Relaxed crystal structures

Li2Sr2Mg15 (R-3m), relaxed in r2SCAN:
{"group": "R-3m", "cell": {"a": 10.562, "c": 15.219}, "sites": [["Li", "6c", 0, 0, 0.0964], ["Sr", "6c", 0, 0, 0.339], ["Mg", "9d", 0.5, 0, 0.5], ["Mg", "18f", 0.2993, 0, 0], ["Mg", "18h", 0.1661, 0.8339, 0.4879]]}

Sr2Rh2Cu15 (R-3m), relaxed in r2SCAN:
{"group": "R-3m", "cell": {"a": 8.637, "c": 12.527}, "sites": [["Sr", "6c", 0, 0, 0.3425], ["Rh", "6c", 0, 0, 0.1006], ["Cu", "9d", 0.5, 0, 0.5], ["Cu", "18f", 0.2871, 0, 0], ["Cu", "18h", 0.1639, 0.8361, 0.1785]]}

Li2Pr2Cu15 (R-3m), relaxed in r2SCAN:
{"group": "R-3m", "cell": {"a": 8.586, "c": 12.536}, "sites": [["Li", "6c", 0, 0, 0.0924], ["Pr", "6c", 0, 0, 0.3447], ["Cu", "9d", 0.5, 0, 0.5], ["Cu", "18f", 0.2982, 0, 0], ["Cu", "18h", 0.1662, 0.8338, 0.1756]]}

Na2Sr2Ag15 (R-3m), relaxed in r2SCAN:
{"group": "R-3m", "cell": {"a": 9.738, "c": 14.243}, "sites": [["Na", "6c", 0, 0, 0.0966], ["Sr", "6c", 0, 0, 0.3471], ["Ag", "9d", 0.5, 0, 0.5], ["Ag", "18f", 0.3072, 0, 0], ["Ag", "18h", 0.165, 0.835, 0.4893]]}

Na2Sr2Cd15 (R-3m), relaxed in r2SCAN:
{"group": "R-3m", "cell": {"a": 10.372, "c": 14.646}, "sites": [["Na", "6c", 0, 0, 0.1002], ["Sr", "6c", 0, 0, 0.3447], ["Cd", "9d", 0.5, 0, 0.5], ["Cd", "18f", 0.3036, 0, 0], ["Cd", "18h", 0.162, 0.838, 0.487]]}

Na2Sr2Ag15 (R-3m), relaxed in PBEsol:
{"group": "R-3m", "cell": {"a": 9.642, "c": 14.05}, "sites": [["Na", "6c", 0, 0, 0.0961], ["Sr", "6c", 0, 0, 0.3469], ["Ag", "9d", 0.5, 0, 0.5], ["Ag", "18f", 0.3093, 0, 0], ["Ag", "18h", 0.165, 0.835, 0.4902]]}

Sr2Cu15Zn2 (R-3m), relaxed in r2SCAN:
{"group": "R-3m", "cell": {"a": 8.651, "c": 12.604}, "sites": [["Sr", "6c", 0, 0, 0.3483], ["Cu", "9d", 0.5, 0, 0.5], ["Cu", "18f", 0.2897, 0, 0], ["Cu", "18h", 0.1625, 0.8375, 0.1758], ["Zn", "6c", 0, 0, 0.0987]]}

Li2Ca2Cu15 (R-3m), relaxed in r2SCAN:
{"group": "R-3m", "cell": {"a": 8.551, "c": 12.345}, "sites": [["Li", "6c", 0, 0, 0.0948], ["Ca", "6c", 0, 0, 0.3446], ["Cu", "9d", 0.5, 0, 0.5], ["Cu", "18f", 0.3024, 0, 0], ["Cu", "18h", 0.1663, 0.8337, 0.1756]]}
